Relaxed structures: Pnma MoGe2(101) on Fm-3m Ni(100)

1 cell of MoGe2(101) on 6 of Ni(100), with [010] along [001]; the film is strained by +0.5% and −2.3% in the plane and +0.6% along its normal. The learned potential PET-MAD placed the film on the substrate, for up to three pairs of terminations. DFT then relaxed up to 6 Å on each side of the interface, with the rest of the substrate held and the rest of the film rigid, and the same atoms of each slab alone.

The interface (24 Ge, 12 Mo and 42 Ni atoms), relaxed in r2SCAN+rVV10:
78
Lattice="2.4529 2.4529 0 -7.3588 7.3588 0 0 0 40.32" pbc="T T F"
Ni 0 0 7.028
Ni -2.453 2.453 7.028
Ni 0 2.453 7.028
Ni -4.906 4.906 7.028
Ni -2.453 4.906 7.028
Ni -4.906 7.359 7.028
Ni -1.226 1.226 8.762
Ni 1.226 1.226 8.762
Ni -3.679 3.679 8.762
Ni -1.226 3.679 8.762
Ni -6.132 6.132 8.762
Ni -3.679 6.132 8.762
Ni 0 0 10.497
Ni -2.453 2.453 10.497
Ni 0 2.453 10.497
Ni -4.906 4.906 10.497
Ni -2.453 4.906 10.497
Ni -4.906 7.359 10.497
Ni -1.226 1.226 12.231
Ni 1.226 1.226 12.231
Ni -3.679 3.679 12.231
Ni -1.226 3.679 12.231
Ni -6.132 6.132 12.231
Ni -3.679 6.132 12.231
Ni -2.452 2.453 13.942
Ni 0.02 2.433 13.967
Ni -4.936 4.936 13.972
Ni -2.477 4.93 13.953
Ni -7.342 7.342 13.995
Ni -4.915 7.368 13.963
Ni -3.732 3.732 15.628
Ni -1.234 3.688 15.606
Ni -1.192 1.193 15.672
Ni -3.748 6.201 15.717
Ni -6.137 6.137 15.784
Ni -6.087 8.54 15.762
Ni -2.508 2.51 17.226
Ni -2.506 4.96 17.306
Ni 0.031 2.423 17.376
Ni -4.913 4.913 17.525
Ni -7.304 7.305 17.568
Ni -4.886 7.34 17.687
Ge -1.298 1.301 18.986
Mo -1.387 3.843 19.06
Ge -3.449 5.904 19.346
Ge -6.534 6.538 19.712
Mo 0.64 1.817 20.543
Ge -3.41 3.413 20.558
Mo -5.056 5.058 21.393
Ge -1.06 3.517 21.568
Ge -5.141 7.597 21.766
Ge -1.036 1.04 22.517
Mo -2.996 3.001 23.185
Ge -3.208 5.663 23.218
Ge -6.006 6.008 23.836
Mo 1.165 1.29 23.942
Ge -0.771 3.235 24.548
Ge -1.616 6.519 25.216
Ge -0.771 0.77 25.609
Mo -4.158 6.611 25.692
Mo -2.438 2.444 26.523
Ge -5.826 8.283 26.604
Ge -2.528 4.989 26.999
Ge -3.374 8.272 27.665
Mo -0.423 0.424 28.24
Ge -0.604 3.059 28.342
Ge -3.42 3.422 28.987
Mo -3.62 6.071 29.048
Ge -5.585 8.037 29.691
Ge -1.501 1.503 30.375
Ge -3.124 8.029 30.684
Mo -1.606 4.058 30.786
Mo -4.815 9.72 31.633
Ge -3.267 5.722 31.684
Ge -0.017 2.474 32.216
Ge -3.425 3.428 32.754
Mo -5.263 5.264 33.206
Ge -5.313 7.765 33.293

The strained slab of Pnma MoGe2(101) alone (24 Ge and 12 Mo atoms), relaxed in r2SCAN+rVV10:
36
Lattice="2.4529 2.4529 0 -7.3588 7.3588 0 0 0 28" pbc="T T F"
Ge -1.369 1.376 6.935
Mo -1.414 3.873 6.869
Ge -3.299 5.758 7.279
Ge -6.701 6.707 7.87
Ge -3.435 3.442 8.381
Mo 0.577 1.882 8.546
Mo -5.095 5.101 9.277
Ge -1.114 3.574 9.392
Ge -5.181 7.639 9.726
Ge -1.123 1.129 10.466
Mo -3.051 3.059 11.044
Ge -3.254 5.712 11.093
Mo 1.113 1.344 11.847
Ge -6.052 6.056 11.758
Ge -0.824 3.29 12.441
Ge -4.122 4.122 13.108
Ge -0.824 0.826 13.501
Mo -4.211 6.667 13.584
Mo -2.491 2.499 14.415
Ge -5.879 8.339 14.497
Ge -2.581 5.045 14.892
Ge -3.426 8.328 15.557
Mo -0.476 0.479 16.133
Ge -0.657 3.115 16.234
Ge -3.473 3.477 16.88
Mo -3.673 6.126 16.94
Ge -5.638 8.093 17.583
Ge -1.554 1.558 18.268
Ge -5.63 5.631 18.576
Mo -1.659 4.113 18.678
Mo -7.321 7.323 19.525
Ge -3.32 5.777 19.576
Ge -0.07 2.529 20.108
Ge -3.478 3.483 20.646
Mo -5.316 5.319 21.098
Ge -5.366 7.82 21.185

The interface (24 Ge, 12 Mo and 42 Ni atoms), relaxed in r2SCAN+rVV10:
78
Lattice="2.4529 2.4529 0 -7.3588 7.3588 0 0 0 40.32" pbc="T T F"
Ni 0 0 7.019
Ni -2.453 2.453 7.019
Ni 0 2.453 7.019
Ni -4.906 4.906 7.019
Ni -2.453 4.906 7.019
Ni -4.906 7.359 7.019
Ni -1.226 1.226 8.754
Ni 1.226 1.226 8.754
Ni -3.679 3.679 8.754
Ni -1.226 3.679 8.754
Ni -6.132 6.132 8.754
Ni -3.679 6.132 8.754
Ni 0 0 10.488
Ni -2.453 2.453 10.488
Ni 0 2.453 10.488
Ni -4.906 4.906 10.488
Ni -2.453 4.906 10.488
Ni -4.906 7.359 10.488
Ni -1.226 1.226 12.222
Ni 1.226 1.226 12.222
Ni -3.679 3.679 12.222
Ni -1.226 3.679 12.222
Ni -6.132 6.132 12.222
Ni -3.679 6.132 12.222
Ni -4.907 4.909 13.925
Ni -2.424 4.878 13.944
Ni -4.943 7.397 13.931
Ni -0.039 0.04 13.972
Ni -2.424 2.425 13.971
Ni -0.005 2.459 14.008
Ni -3.633 3.635 15.618
Ni -3.686 6.141 15.554
Ni -6.195 6.197 15.608
Ni -1.237 1.239 15.823
Ni 1.182 1.274 15.755
Ni -1.19 3.646 15.776
Ni -4.951 4.954 17.116
Ni -2.482 4.94 17.318
Ni -4.867 7.324 17.335
Ni -7.348 7.353 17.537
Ni -2.473 2.477 17.582
Ni -0.037 2.495 17.8
Ge -3.956 3.962 18.88
Ge -5.968 8.427 19.228
Mo -5.802 5.808 19.285
Ge -1.487 1.494 19.667
Mo -1.637 4.097 19.969
Ge -3.603 6.063 20.658
Ge -6.917 6.925 21.241
Mo 0.352 2.109 21.605
Ge -3.587 3.595 21.668
Ge -1.287 3.75 22.606
Mo -5.282 5.288 22.559
Ge -5.378 7.84 23.023
Ge -1.298 1.306 23.659
Mo -3.239 3.252 24.275
Ge -3.433 5.887 24.351
Ge -6.238 6.252 25.02
Mo 0.926 1.529 25.094
Ge -1.007 3.476 25.686
Ge -4.305 4.307 26.354
Ge -1.007 1.011 26.746
Mo -4.394 6.852 26.829
Mo -2.674 2.685 27.661
Ge -6.062 8.524 27.742
Ge -2.777 5.238 28.15
Ge -6.075 6.081 28.815
Mo -0.664 0.671 29.359
Ge -0.857 3.318 29.478
Ge -3.681 3.689 30.146
Mo -3.868 6.327 30.216
Ge -5.806 8.264 30.812
Ge -1.765 1.775 31.457
Mo -1.831 4.293 31.85
Ge -5.769 5.772 32.019
Mo -0.199 0.205 32.597
Ge -3.389 5.845 32.953
Ge -0.251 2.714 33.281

The strained slab of Pnma MoGe2(101) alone (24 Ge and 12 Mo atoms), relaxed in r2SCAN+rVV10:
36
Lattice="2.4529 2.4529 0 -7.3588 7.3588 0 0 0 28" pbc="T T F"
Ge -4.061 4.07 6.691
Mo -5.854 5.863 7.241
Ge -5.992 8.453 7.274
Ge -1.571 1.58 7.976
Mo -1.714 4.175 7.954
Ge -3.64 6.102 8.498
Ge -6.94 6.949 9.203
Ge -3.643 3.652 9.592
Mo 0.327 2.134 9.681
Mo -5.313 5.32 10.496
Ge -1.347 3.811 10.575
Ge -5.398 7.86 10.998
Ge -1.357 1.365 11.669
Mo -3.281 3.295 12.243
Ge -3.476 5.931 12.318
Ge -6.281 6.295 12.988
Mo 0.883 1.572 13.061
Ge -1.05 3.519 13.653
Ge -4.348 4.35 14.321
Ge -1.05 1.054 14.714
Mo -4.437 6.895 14.797
Mo -2.717 2.728 15.628
Ge -6.105 8.567 15.709
Ge -2.82 5.281 16.117
Ge -6.118 6.124 16.782
Mo -0.707 0.714 17.326
Ge -0.9 3.361 17.446
Ge -3.724 3.732 18.114
Mo -3.911 6.37 18.183
Ge -5.849 8.307 18.78
Ge -1.808 1.818 19.425
Mo -1.874 4.336 19.818
Ge -5.812 5.816 19.987
Mo -0.242 0.248 20.565
Ge -3.432 5.888 20.92
Ge -0.294 2.757 21.248

The interface (24 Ge, 12 Mo and 42 Ni atoms), relaxed in r2SCAN+rVV10:
78
Lattice="2.4529 2.4529 0 -7.3588 7.3588 0 0 0 40.32" pbc="T T F"
Ni 0 0 6.981
Ni -2.453 2.453 6.981
Ni 0 2.453 6.981
Ni -4.906 4.906 6.981
Ni -2.453 4.906 6.981
Ni -4.906 7.359 6.981
Ni -1.226 1.226 8.716
Ni 1.226 1.226 8.716
Ni -3.679 3.679 8.716
Ni -1.226 3.679 8.716
Ni -6.132 6.132 8.716
Ni -3.679 6.132 8.716
Ni 0 0 10.45
Ni -2.453 2.453 10.45
Ni 0 2.453 10.45
Ni -4.906 4.906 10.45
Ni -2.453 4.906 10.45
Ni -4.906 7.359 10.45
Ni -1.226 1.226 12.185
Ni 1.226 1.226 12.185
Ni -3.679 3.679 12.185
Ni -1.226 3.679 12.185
Ni -6.132 6.132 12.185
Ni -3.679 6.132 12.185
Ni 0.007 2.446 13.896
Ni -2.462 2.462 13.906
Ni -4.913 4.913 13.922
Ni -2.468 4.921 13.92
Ni -7.354 7.354 13.933
Ni -4.901 7.354 13.943
Ni -1.252 1.252 15.615
Ni -3.699 3.699 15.634
Ni -1.231 3.684 15.598
Ni -6.129 8.582 15.636
Ni -6.112 6.112 15.692
Ni -3.685 6.138 15.698
Ni -0.095 2.548 17.34
Ni 2.429 2.476 17.293
Ni -2.379 4.832 17.309
Ni -2.488 2.488 17.401
Ni -4.883 4.883 17.531
Ni -4.886 7.339 17.479
Ge 1.113 1.337 18.898
Ge -3.292 5.745 19.124
Mo 0.993 3.91 19.374
Ge -0.755 5.659 19.957
Mo -4.76 7.209 20.313
Ge -4.819 9.721 20.734
Ge -0.797 3.247 21.269
Mo -2.702 5.152 21.767
Ge -2.891 7.793 21.999
Mo 1.435 3.467 22.732
Ge -5.721 8.169 22.689
Ge -0.49 5.393 23.24
Ge -3.759 6.211 23.944
Ge -0.484 2.931 24.37
Mo -3.871 8.772 24.453
Mo -2.151 4.605 25.284
Ge 1.819 3.085 25.365
Ge -4.694 4.697 25.76
Ge -5.54 7.98 26.426
Mo -0.112 2.568 27.019
Ge -0.307 5.204 27.094
Ge -3.111 5.569 27.764
Mo -3.307 8.204 27.837
Ge 2.11 2.794 28.423
Ge -1.196 3.647 29.076
Mo -1.288 6.19 29.55
Ge -5.258 7.705 29.48
Mo 0.419 2.031 30.379
Ge -2.966 7.866 30.456
Ge 0.321 4.584 30.884
Ge -2.976 5.427 31.527
Ge 2.336 2.562 32.052
Mo -4.914 7.359 32.081
Ge -0.668 3.121 32.793
Mo -0.784 5.69 32.831
Ge -5.015 5.015 33.333

The strained slab of Pnma MoGe2(101) alone (24 Ge and 12 Mo atoms), relaxed in r2SCAN+rVV10:
36
Lattice="2.4529 2.4529 0 -7.3588 7.3588 0 0 0 28" pbc="T T F"
Ge 0.985 1.463 6.696
Ge -3.198 5.647 7.13
Mo 0.936 3.966 7.418
Ge -0.826 5.728 8.04
Mo -4.776 7.224 8.143
Ge -4.852 9.753 8.541
Ge -0.827 3.276 9.229
Mo -2.732 5.181 9.807
Ge -2.93 7.832 9.87
Ge -5.721 8.168 10.541
Mo 1.434 3.466 10.644
Ge -0.497 5.399 11.206
Ge -3.806 6.256 11.874
Ge -0.512 2.958 12.286
Mo -3.899 8.799 12.369
Mo -2.179 4.632 13.2
Ge 1.791 3.112 13.282
Ge -4.722 4.724 13.676
Ge -5.568 8.007 14.342
Mo -0.14 2.595 14.935
Ge -0.335 5.231 15.011
Ge -3.139 5.596 15.68
Mo -3.335 8.231 15.754
Ge 2.082 2.821 16.339
Ge -1.224 3.674 16.992
Ge -5.287 7.732 17.396
Mo -1.316 6.218 17.466
Mo 0.391 2.058 18.295
Ge -2.994 7.893 18.372
Ge 0.293 4.611 18.8
Ge -3.004 5.454 19.444
Ge 2.308 2.589 19.968
Mo -4.942 7.386 19.998
Ge -0.696 3.148 20.71
Mo -0.812 5.717 20.747
Ge -2.59 7.495 21.249
